Relaxed surfaces of SnP2Zn2Te (I-4m2)

Miller indices refer to the conventional cell with roughly a = 4.1 Å, c = 17.5 Å. A slab's termination, or an adsorbate's site, needn't be the most stable one. Unless it was free, the lattice is the bulk crystal's, which may come from another functional.

A (001) slab (8 P, 4 Sn, 4 Te and 8 Zn atoms), relaxed in r2SCAN with the first 14 atoms held:
24
Lattice="5.7895 0 0 0 5.7895 0 0 0 31.7465" pbc="T T F"
P 4.342 1.447 11.389
P 1.447 4.342 11.389
Zn 0 0 12.602
Zn 2.895 2.895 12.602
Te 1.447 1.447 14.238
Te 4.342 4.342 14.238
Zn 2.895 0 15.873
Zn 0 2.895 15.873
P 4.342 1.447 17.087
P 1.447 4.342 17.087
Sn 0 0 18.604
Sn 2.895 2.895 18.604
P 1.447 1.447 20.122
P 4.342 4.342 20.122
Zn 0 0 8.102
P 1.569 1.569 8.292
P 4.221 4.221 8.292
Sn 2.895 0 9.86
Sn 0 2.895 9.86
Zn 2.895 0 21.348
Zn 0 2.895 21.348
Te 4.588 1.202 23.043
Te 1.202 4.588 23.043
Zn 2.895 2.895 23.242

A (116) slab (10 P, 5 Sn, 5 Te and 10 Zn atoms), relaxed in r2SCAN:
30
Lattice="5.7895 0 0 0 12.3161 0 0 0 22.7443" pbc="T T F"
Te 4.332 10.457 6.919
P 4.261 6.168 7.047
P 4.301 2.11 7.251
Zn 5.329 8.147 7.598
Zn 5.585 0.232 7.791
Sn 5.496 4.228 7.817
Zn 3.028 6.08 9.092
Te 1.586 8.301 9.19
Zn 3.093 10.485 9.249
P 1.561 0.001 9.293
Sn 2.97 2.103 9.406
P 1.574 4.228 9.486
P 4.439 10.292 11.23
Sn 0.096 0.069 11.372
Zn 0.112 4.058 11.374
Te 4.405 6.227 11.372
Zn 0.112 8.396 11.37
P 4.439 2.163 11.514
P 1.574 8.226 13.259
Sn 2.97 10.351 13.339
P 1.561 0.137 13.451
Zn 3.093 1.97 13.496
Te 1.586 4.154 13.555
Zn 3.028 6.374 13.652
Sn 5.496 8.226 14.928
Zn 5.585 12.223 14.953
Zn 5.329 4.308 15.146
P 4.301 10.345 15.494
P 4.261 6.287 15.697
Te 4.332 1.998 15.826

A (001) slab (4 P, 2 Sn, 2 Te and 4 Zn atoms), relaxed in r2SCAN with the first 6 atoms held:
12
Lattice="4.0938 0 0 0 4.0938 0 0 0 30.1111" pbc="T T F"
P 2.047 0 11.389
Zn 0 0 12.602
Te 0 2.047 14.238
Zn 2.047 2.047 15.873
P 2.047 0 17.087
Sn 0 0 18.604
Zn 0 0 7.288
P 0 2.047 8.25
Sn 2.047 2.047 9.866
P 0 2.047 20.109
Zn 2.047 2.047 21.356
Te 2.047 0 23.005

A (101) slab (8 P, 4 Sn, 4 Te and 8 Zn atoms), relaxed in r2SCAN with the first 10 atoms held:
24
Lattice="4.0938 0 0 -2.0469 8.9699 0 0 0 29.1997" pbc="T T F"
P 2.047 6.091 11.403
Zn 2.047 1.258 12.372
Te 0 2.85 12.745
Sn 2.047 7.102 13.742
P 0 8.579 14.088
Zn 0 3.975 15.112
P 2.047 5.157 15.389
Zn 2.047 0.324 16.358
Te 0 1.916 16.731
Sn 2.047 6.167 17.728
P 2.047 7.385 7.304
Zn 0 6.349 7.495
Te 0 3.847 8.536
Zn 2.047 2.395 8.986
Sn 2.047 7.999 9.688
P 2.047 0.46 10.188
Zn 0 4.91 11.079
P 0 7.657 18.102
Zn 0 2.88 19.212
P 2.047 4.155 19.323
Zn 0 8.523 20.342
Te 0 1.018 21.043
Sn 2.047 5.682 21.287
P 0 6.786 22.184

A (114) slab (20 P, 10 Sn, 10 Te and 20 Zn atoms), relaxed in r2SCAN with the first 22 atoms held:
60
Lattice="5.7895 0 0 0 20.956 0 0 0 26.3437" pbc="T T F"
Zn 0 0.677 11.062
Zn 2.895 11.155 11.062
P 1.447 9.343 11.598
P 4.342 19.821 11.598
Sn 2.895 7.279 11.965
Sn 0 17.757 11.965
P 1.447 5.215 12.333
P 4.342 15.693 12.333
Zn 2.895 3.403 12.869
Zn 0 13.881 12.869
Te 1.447 1.24 13.172
Te 4.342 11.718 13.172
Zn 0 9.555 13.475
Zn 2.895 20.033 13.475
P 4.342 7.744 14.01
P 1.447 18.222 14.01
Sn 0 5.68 14.378
Sn 2.895 16.158 14.378
P 4.342 3.615 14.746
P 1.447 14.093 14.746
Zn 0 1.804 15.282
Zn 2.895 12.282 15.282
Sn 0.445 20.335 6.932
P 4.203 18.894 7.438
P 2.36 9.339 7.88
Te 1.421 4.835 8.008
Te 4.048 14.973 7.996
Zn 2.809 7.055 8.435
Zn 5.46 17.127 8.41
Zn 4.93 12.741 8.931
Zn 2.391 2.627 9.025
P 3.954 10.508 9.035
P 1.369 0.48 9.138
Sn 0.186 8.95 9.49
Sn 2.934 19.425 9.54
P 1.452 17.322 9.93
P 4.524 6.856 9.977
Zn 0.141 5.021 10.338
Zn 2.892 15.443 10.359
Te 1.258 13.226 10.565
Te 4.369 2.897 10.684
Te 4.369 20.539 15.66
Te 1.258 10.211 15.778
Zn 2.892 7.994 15.985
Zn 0.141 18.415 16.006
P 1.452 6.114 16.414
P 4.524 16.581 16.367
Sn 2.934 4.012 16.804
Sn 0.186 14.486 16.853
P 1.369 2.001 17.205
P 3.954 12.929 17.309
Zn 2.391 20.81 17.319
Zn 4.93 10.696 17.413
Zn 5.46 6.309 17.934
Zn 2.809 16.381 17.908
Te 4.048 8.463 18.347
Te 1.421 18.602 18.335
P 2.36 14.097 18.463
P 4.203 4.542 18.905
Sn 0.445 3.102 19.411
